Relaxed structures from a DFT study of 1,3-dimethylimidazol-2-ylidene adsorbed on amorphous Si3N4 with 4.3 NH2 and 4.3 NH per nm²

They can include metastable forms and reference structures, such as a clean host or a free molecule. Learned potentials proposed many of the starting structures, and made any amorphous part.

A slab (C5H36N48Si31), relaxed in r2SCAN+rVV10 with the first 39 atoms held:
120
Lattice="10.7284 0 0 0.5929 10.8538 0 0 0 30" pbc="T T F"
H 2.188 4.547 5
H 5.754 2.33 5.18
H 10.494 4.261 5.169
H 3.997 7.335 5.398
H 6.981 8.052 5.417
H 3.483 2.948 5.589
H 6.258 10.457 5.727
H 5.228 4.859 5.786
Si 1.007 4.577 5.898
H 1.956 8.568 6.009
H 10.335 1.802 6.179
N 3.734 6.919 6.282
Si 5.192 1.868 6.478
N 3.711 2.662 6.536
N 8.811 6.255 6.483
H 2.967 10.382 6.474
N 5.474 0.144 6.553
H 8.732 0.884 6.606
H 11.187 8.916 6.608
N 0.959 6.191 6.706
Si 7.428 7.49 6.714
N 8.138 0.096 6.828
Si 4.791 5.75 6.882
Si 2.231 7.385 6.867
N 10.335 8.554 7.019
N 1.193 3.546 7.276
Si 10.277 6.88 7.401
N 3.258 10.443 7.433
Si 10.619 2.415 7.501
N 6.178 6.616 7.522
Si 6.697 0.455 7.707
N 6.376 2.136 7.84
Si 2.889 3.427 7.774
Si 9.291 9.658 7.783
Si 8.696 4.95 7.914
N 7.897 8.588 7.904
N 9.094 3.269 7.985
N 3.942 4.813 8.137
N 2.371 7.853 8.543
Si 2.259 0.797 8.611
N 0.539 1.137 8.557
Si 3.484 9.261 8.634
Si 7.496 3.03 8.836
N 9.802 5.963 8.785
N 7.275 4.741 8.895
N 3.072 2.266 9.002
N 4.982 8.647 9.033
Si 6.645 8.913 9.041
Si 6.42 6.202 9.218
N 7.101 10.53 9.343
N 9.645 10.527 9.311
Si 3.914 5.097 9.82
N 3.413 10.564 9.805
Si 10.526 0.264 9.893
Si 1.969 7.069 10.112
N 7.026 7.589 10.101
N 5.002 6.283 10.235
N 2.293 5.341 10.282
Si 10.034 5.749 10.448
N 7.786 2.455 10.454
Si 8.425 10.334 10.506
Si 3.654 2.446 10.624
N 4.636 3.792 10.598
Si 4.722 7.941 10.641
N 0.962 9.679 10.611
N 10.52 4.106 10.802
N 0.385 7.052 10.764
N 4.74 1.261 11.23
N 3.041 7.99 11.157
Si 4.383 10.692 11.242
N 10.486 1.357 11.262
Si 9.431 2.77 11.262
N 8.945 8.853 11.344
Si 1.446 4.253 11.387
Si 10.623 8.575 11.419
Si 6.45 1.762 11.539
H 5.082 4.064 11.464
N 8.749 6.036 11.532
N 2.23 2.699 11.6
Si 7.891 7.501 11.566
N 5.285 9.271 11.635
Si 2.139 9.361 11.842
N 7.399 0.391 11.9
Si 1.269 1.387 12.22
H 8.518 5.271 12.157
N 2.952 10.825 12.313
H 5.258 9.143 12.661
H 7.81 10.644 12.694
N 6.202 2.791 12.893
N 8.991 3.214 12.886
N 0.846 8.818 12.875
N 1.488 4.944 12.977
N 7.025 7.386 13.038
H 6.836 3.541 13.12
H 0.916 5.771 13.1
H 5.27 2.921 13.249
H 8.509 2.487 13.404
H 9.826 3.453 13.413
H 6.544 8.138 13.523
H 0.949 8.15 13.625
H 1.288 4.273 13.71
H 7.462 6.778 13.717
N 0.762 1.78 13.836
H 4.849 6.627 13.906
H 3.087 6.48 13.957
H 10.666 1.258 14.112
H 3.844 1.2 14.317
H 1.484 1.582 14.518
C 3.971 6.748 14.537
C 4.845 9.067 14.634
H 5.417 0.502 14.721
N 3.917 8.134 14.972
C 4.397 0.635 15.073
N 4.388 10.187 15.256
H 4.047 6.087 15.403
C 2.917 8.653 15.769
C 3.214 9.964 15.944
H 4.408 1.184 16.015
H 2.1 8.06 16.143
H 2.702 10.733 16.497

A slab (C5H36N48Si31), relaxed in r2SCAN+rVV10 with the first 39 atoms held:
120
Lattice="10.7284 0 0 0.5929 10.8538 0 0 0 30" pbc="T T F"
H 2.188 4.547 5
H 5.754 2.33 5.18
H 10.494 4.261 5.169
H 3.997 7.335 5.398
H 6.981 8.052 5.417
H 3.483 2.948 5.589
H 6.258 10.457 5.727
H 5.228 4.859 5.786
Si 1.007 4.577 5.898
H 1.956 8.568 6.009
H 10.335 1.802 6.179
N 3.734 6.919 6.282
Si 5.192 1.868 6.478
N 3.711 2.662 6.536
N 8.811 6.255 6.483
H 2.967 10.382 6.474
N 5.474 0.144 6.553
H 8.732 0.884 6.606
H 11.187 8.916 6.608
N 0.959 6.191 6.706
Si 7.428 7.49 6.714
N 8.138 0.096 6.828
Si 4.791 5.75 6.882
Si 2.231 7.385 6.867
N 10.335 8.554 7.019
N 1.193 3.546 7.276
Si 10.277 6.88 7.401
N 3.258 10.443 7.433
Si 10.619 2.415 7.501
N 6.178 6.616 7.522
Si 6.697 0.455 7.707
N 6.376 2.136 7.84
Si 2.889 3.427 7.774
Si 9.291 9.658 7.783
Si 8.696 4.95 7.914
N 7.897 8.588 7.904
N 9.094 3.269 7.985
N 3.942 4.813 8.137
N 2.371 7.853 8.543
Si 2.256 0.795 8.613
N 0.535 1.137 8.562
Si 3.486 9.259 8.632
Si 7.498 3.031 8.835
N 9.804 5.958 8.787
N 7.271 4.739 8.884
N 3.07 2.261 8.998
N 4.981 8.638 9.024
Si 6.644 8.912 9.043
Si 6.429 6.202 9.22
N 7.096 10.53 9.34
N 9.638 10.524 9.317
Si 3.917 5.1 9.822
N 3.414 10.56 9.807
Si 10.519 0.267 9.896
Si 1.961 7.067 10.104
N 7.044 7.589 10.099
N 5.014 6.283 10.246
N 2.29 5.346 10.269
N 7.794 2.464 10.455
Si 10.024 5.742 10.45
Si 8.414 10.343 10.511
Si 3.647 2.452 10.62
N 4.626 3.793 10.593
Si 4.715 7.939 10.633
N 0.955 9.68 10.61
N 10.525 4.114 10.841
N 11.103 7.051 10.765
N 3.037 7.991 11.145
N 4.733 1.273 11.243
N 10.476 1.351 11.273
Si 9.429 2.775 11.279
Si 4.374 10.708 11.25
Si 1.465 4.265 11.399
Si 10.623 8.574 11.418
N 8.945 8.87 11.376
Si 6.447 1.785 11.528
H 5.09 4.019 11.468
N 8.691 6.002 11.489
N 2.219 2.694 11.586
Si 7.906 7.505 11.572
N 5.272 9.285 11.604
Si 2.141 9.36 11.827
N 7.373 0.4 11.897
Si 1.265 1.394 12.219
H 8.645 5.366 12.277
N 2.938 10.826 12.313
H 5.578 9.17 12.562
H 7.673 10.651 12.663
N 6.193 2.907 12.796
N 9.006 3.173 12.922
N 0.862 8.802 12.873
N 1.608 4.975 12.963
H 1.262 5.917 13.074
N 7.135 7.531 13.094
H 6.947 3.467 13.164
H 8.567 2.406 13.422
H 5.407 2.801 13.415
H 9.851 3.409 13.434
H 6.598 6.743 13.422
H 0.982 8.101 13.59
H 1.342 4.392 13.745
H 6.987 8.366 13.657
N 0.785 1.818 13.838
H 9.784 10.518 13.849
H 10.718 1.285 14.168
H 3.857 1.404 14.47
H 1.535 1.692 14.507
H 9.115 9.022 14.484
H 4.363 10.508 14.635
C 9.368 10.048 14.741
C 6.916 10.367 14.765
C 4.11 0.563 15.122
N 8.163 10.732 15.172
N 5.542 0.485 15.314
H 10.109 10.054 15.541
C 7.568 1.036 15.922
C 6.272 1.421 16.017
H 3.605 0.68 16.083
H 8.464 1.472 16.329
H 5.82 2.26 16.52

A slab (C5H36N48Si31), relaxed in r2SCAN+rVV10 with the first 39 atoms held:
120
Lattice="10.7284 0 0 0.5929 10.8538 0 0 0 30" pbc="T T F"
H 2.188 4.547 5
H 5.754 2.33 5.18
H 10.494 4.261 5.169
H 3.997 7.335 5.398
H 6.981 8.052 5.417
H 3.483 2.948 5.589
H 6.258 10.457 5.727
H 5.228 4.859 5.786
Si 1.007 4.577 5.898
H 1.956 8.568 6.009
H 10.335 1.802 6.179
N 3.734 6.919 6.282
Si 5.192 1.868 6.478
N 3.711 2.662 6.536
N 8.811 6.255 6.483
H 2.967 10.382 6.474
N 5.474 0.144 6.553
H 8.732 0.884 6.606
H 11.187 8.916 6.608
N 0.959 6.191 6.706
Si 7.428 7.49 6.714
N 8.138 0.096 6.828
Si 4.791 5.75 6.882
Si 2.231 7.385 6.867
N 10.335 8.554 7.019
N 1.193 3.546 7.276
Si 10.277 6.88 7.401
N 3.258 10.443 7.433
Si 10.619 2.415 7.501
N 6.178 6.616 7.522
Si 6.697 0.455 7.707
N 6.376 2.136 7.84
Si 2.889 3.427 7.774
Si 9.291 9.658 7.783
Si 8.696 4.95 7.914
N 7.897 8.588 7.904
N 9.094 3.269 7.985
N 3.942 4.813 8.137
N 2.371 7.853 8.543
Si 2.259 0.797 8.612
N 0.541 1.139 8.559
Si 3.48 9.262 8.638
Si 7.495 3.03 8.836
N 9.801 5.963 8.786
N 7.276 4.743 8.898
N 3.076 2.262 8.996
N 4.982 8.655 9.038
Si 6.646 8.915 9.04
Si 6.42 6.204 9.221
N 7.103 10.53 9.344
N 9.647 10.533 9.306
Si 3.917 5.092 9.822
N 3.411 10.565 9.809
Si 10.529 0.263 9.893
Si 1.968 7.066 10.107
N 7.014 7.597 10.111
N 5.001 6.283 10.238
N 2.294 5.339 10.28
Si 10.033 5.749 10.449
N 7.783 2.45 10.453
Si 8.431 10.336 10.503
Si 3.658 2.441 10.616
N 4.638 3.785 10.592
Si 4.718 7.942 10.638
N 0.962 9.677 10.611
N 10.511 4.101 10.798
N 0.386 7.05 10.76
N 3.037 7.987 11.149
N 4.739 1.252 11.225
N 10.483 1.352 11.267
Si 9.425 2.765 11.261
N 8.954 8.854 11.327
Si 4.375 10.689 11.256
Si 1.441 4.248 11.373
Si 10.627 8.572 11.418
Si 6.449 1.754 11.537
H 5.106 4.024 11.459
N 8.752 6.044 11.535
N 2.228 2.697 11.581
Si 7.897 7.512 11.569
N 5.253 9.256 11.684
Si 2.137 9.355 11.842
N 7.399 0.384 11.899
H 8.496 5.277 12.146
Si 1.27 1.396 12.214
N 2.94 10.825 12.318
H 5.056 9.035 12.674
H 7.8 10.631 12.685
N 6.18 2.816 12.852
N 8.976 3.199 12.888
N 0.85 8.808 12.879
N 1.487 4.949 12.957
H 1.083 5.874 13.041
N 7.086 7.418 13.062
H 6.857 3.485 13.182
H 5.19 6.022 13.229
H 5.302 2.81 13.343
H 8.528 2.439 13.39
H 9.813 3.435 13.41
H 3.711 5.061 13.531
H 6.386 8.014 13.482
H 0.965 8.13 13.62
H 1.129 4.34 13.683
H 7.49 6.8 13.747
N 0.783 1.864 13.816
C 4.498 5.664 13.987
H 10.763 1.297 14.197
H 1.552 1.858 14.474
C 4.319 8.096 14.514
N 3.885 6.81 14.635
H 5.054 5.076 14.723
H 4.296 10.611 14.911
H 2.562 10.655 15.245
N 3.455 8.774 15.32
C 2.797 6.697 15.475
C 3.509 10.202 15.539
H 2.317 5.755 15.675
C 2.521 7.949 15.914
H 1.752 8.316 16.573
H 3.718 10.417 16.589

A slab (C5H36N48Si31), relaxed in r2SCAN+rVV10 with the first 39 atoms held:
120
Lattice="10.7284 0 0 0.5929 10.8538 0 0 0 30" pbc="T T F"
H 2.188 4.547 5
H 5.754 2.33 5.18
H 10.494 4.261 5.169
H 3.997 7.335 5.398
H 6.981 8.052 5.417
H 3.483 2.948 5.589
H 6.258 10.457 5.727
H 5.228 4.859 5.786
Si 1.007 4.577 5.898
H 1.956 8.568 6.009
H 10.335 1.802 6.179
N 3.734 6.919 6.282
Si 5.192 1.868 6.478
N 3.711 2.662 6.536
N 8.811 6.255 6.483
H 2.967 10.382 6.474
N 5.474 0.144 6.553
H 8.732 0.884 6.606
H 11.187 8.916 6.608
N 0.959 6.191 6.706
Si 7.428 7.49 6.714
N 8.138 0.096 6.828
Si 4.791 5.75 6.882
Si 2.231 7.385 6.867
N 10.335 8.554 7.019
N 1.193 3.546 7.276
Si 10.277 6.88 7.401
N 3.258 10.443 7.433
Si 10.619 2.415 7.501
N 6.178 6.616 7.522
Si 6.697 0.455 7.707
N 6.376 2.136 7.84
Si 2.889 3.427 7.774
Si 9.291 9.658 7.783
Si 8.696 4.95 7.914
N 7.897 8.588 7.904
N 9.094 3.269 7.985
N 3.942 4.813 8.137
N 2.371 7.853 8.543
Si 2.257 0.795 8.613
N 0.535 1.137 8.562
Si 3.486 9.259 8.632
Si 7.498 3.031 8.835
N 9.804 5.958 8.787
N 7.271 4.739 8.884
N 3.071 2.261 8.997
N 4.981 8.637 9.024
Si 6.644 8.912 9.043
Si 6.429 6.202 9.22
N 7.096 10.53 9.339
N 9.638 10.525 9.317
Si 3.918 5.1 9.822
N 3.414 10.56 9.807
Si 10.519 0.267 9.896
Si 1.961 7.067 10.104
N 7.044 7.589 10.099
N 5.014 6.283 10.246
N 2.29 5.346 10.269
N 7.794 2.464 10.456
Si 10.024 5.741 10.45
Si 8.414 10.343 10.511
Si 3.648 2.452 10.62
N 4.627 3.793 10.593
Si 4.715 7.939 10.633
N 0.955 9.679 10.609
N 10.526 4.114 10.842
N 11.103 7.051 10.764
N 3.038 7.991 11.145
N 4.733 1.273 11.243
N 10.476 1.351 11.274
Si 9.429 2.775 11.279
Si 4.374 10.709 11.251
Si 1.465 4.265 11.398
Si 10.623 8.574 11.418
N 8.945 8.869 11.376
Si 6.447 1.784 11.529
H 5.09 4.019 11.468
N 8.691 6.002 11.489
N 2.22 2.695 11.585
Si 7.907 7.505 11.572
N 5.272 9.286 11.604
Si 2.141 9.36 11.826
N 7.373 0.399 11.897
Si 1.266 1.395 12.219
H 8.645 5.366 12.278
N 2.938 10.826 12.313
H 5.585 9.17 12.559
H 7.676 10.65 12.664
N 6.193 2.903 12.8
N 9.006 3.173 12.923
N 0.862 8.802 12.873
N 1.609 4.976 12.963
H 1.269 5.92 13.071
N 7.135 7.532 13.093
H 6.944 3.469 13.166
H 8.563 2.406 13.421
H 5.402 2.803 13.413
H 9.851 3.405 13.436
H 6.599 6.745 13.425
H 0.982 8.101 13.589
H 1.336 4.396 13.744
H 6.996 8.366 13.66
N 0.789 1.824 13.837
H 9.792 10.545 13.844
H 10.73 1.286 14.176
H 3.856 1.35 14.453
H 1.544 1.711 14.503
H 9.143 9.04 14.478
C 9.385 10.068 14.737
H 4.375 10.459 14.66
C 6.931 10.359 14.767
C 4.114 0.528 15.126
N 8.174 10.736 15.174
N 5.546 0.464 15.323
H 10.128 10.079 15.535
C 7.566 1.035 15.933
C 6.265 1.404 16.031
H 3.607 0.664 16.083
H 8.458 1.479 16.342
H 5.804 2.234 16.539

A slab (C5H36N48Si31), relaxed in r2SCAN+rVV10 with the first 39 atoms held:
120
Lattice="10.7284 0 0 0.5929 10.8538 0 0 0 30" pbc="T T F"
H 2.188 4.547 5
H 5.754 2.33 5.18
H 10.494 4.261 5.169
H 3.997 7.335 5.398
H 6.981 8.052 5.417
H 3.483 2.948 5.589
H 6.258 10.457 5.727
H 5.228 4.859 5.786
Si 1.007 4.577 5.898
H 1.956 8.568 6.009
H 10.335 1.802 6.179
N 3.734 6.919 6.282
Si 5.192 1.868 6.478
N 3.711 2.662 6.536
N 8.811 6.255 6.483
H 2.967 10.382 6.474
N 5.474 0.144 6.553
H 8.732 0.884 6.606
H 11.187 8.916 6.608
N 0.959 6.191 6.706
Si 7.428 7.49 6.714
N 8.138 0.096 6.828
Si 4.791 5.75 6.882
Si 2.231 7.385 6.867
N 10.335 8.554 7.019
N 1.193 3.546 7.276
Si 10.277 6.88 7.401
N 3.258 10.443 7.433
Si 10.619 2.415 7.501
N 6.178 6.616 7.522
Si 6.697 0.455 7.707
N 6.376 2.136 7.84
Si 2.889 3.427 7.774
Si 9.291 9.658 7.783
Si 8.696 4.95 7.914
N 7.897 8.588 7.904
N 9.094 3.269 7.985
N 3.942 4.813 8.137
N 2.371 7.853 8.543
Si 2.263 0.795 8.616
N 0.541 1.138 8.559
Si 3.486 9.26 8.629
Si 7.494 3.031 8.839
N 9.8 5.963 8.786
N 7.274 4.742 8.89
N 3.075 2.264 9.001
N 4.98 8.626 9.001
Si 6.64 8.917 9.04
Si 6.426 6.201 9.216
N 7.103 10.53 9.341
N 9.646 10.527 9.31
Si 3.922 5.095 9.823
N 3.424 10.557 9.808
Si 10.526 0.271 9.894
Si 1.966 7.065 10.103
N 7.039 7.59 10.098
N 5.014 6.282 10.247
N 2.298 5.343 10.276
Si 10.033 5.739 10.447
N 7.78 2.469 10.463
Si 8.426 10.34 10.504
Si 3.658 2.447 10.624
N 4.638 3.792 10.602
Si 4.707 7.942 10.617
N 0.966 9.684 10.608
N 10.527 4.104 10.805
N 11.111 7.048 10.762
N 3.037 7.99 11.144
N 4.743 1.264 11.231
N 10.483 1.358 11.266
Si 9.425 2.775 11.272
Si 4.381 10.704 11.26
Si 1.454 4.257 11.385
Si 10.641 8.575 11.415
N 8.967 8.867 11.359
H 5.085 4.029 11.481
N 8.725 6.019 11.513
Si 7.931 7.513 11.541
Si 6.452 1.779 11.556
N 2.23 2.701 11.593
N 5.261 9.276 11.59
Si 2.147 9.367 11.831
N 7.386 0.388 11.889
Si 1.269 1.398 12.22
H 8.58 5.314 12.233
N 2.944 10.833 12.316
H 5.752 9.098 12.459
H 7.889 10.69 12.729
N 6.161 2.788 12.899
N 9.008 3.22 12.894
N 0.864 8.806 12.875
N 1.522 4.968 12.964
N 7.065 7.659 13.033
H 1.032 5.848 13.058
H 6.684 3.558 13.299
H 8.392 2.581 13.385
H 5.274 2.675 13.366
H 9.863 3.294 13.438
H 6.668 6.788 13.373
H 0.994 8.099 13.585
H 1.246 4.333 13.705
N 0.772 1.816 13.834
H 7.616 8.056 13.784
H 4.197 4.97 13.895
H 3.955 6.718 13.868
H 10.719 1.253 14.151
H 1.526 1.69 14.5
C 4.133 5.857 14.517
C 6.49 5.262 14.978
H 8.924 4.633 15.073
H 3.295 5.746 15.204
N 5.378 6.004 15.249
H 9.462 6.21 15.689
N 7.412 5.805 15.822
C 8.791 5.367 15.865
C 5.603 6.971 16.208
H 4.842 7.659 16.535
C 6.901 6.843 16.578
H 9.027 4.918 16.832
H 7.485 7.386 17.301
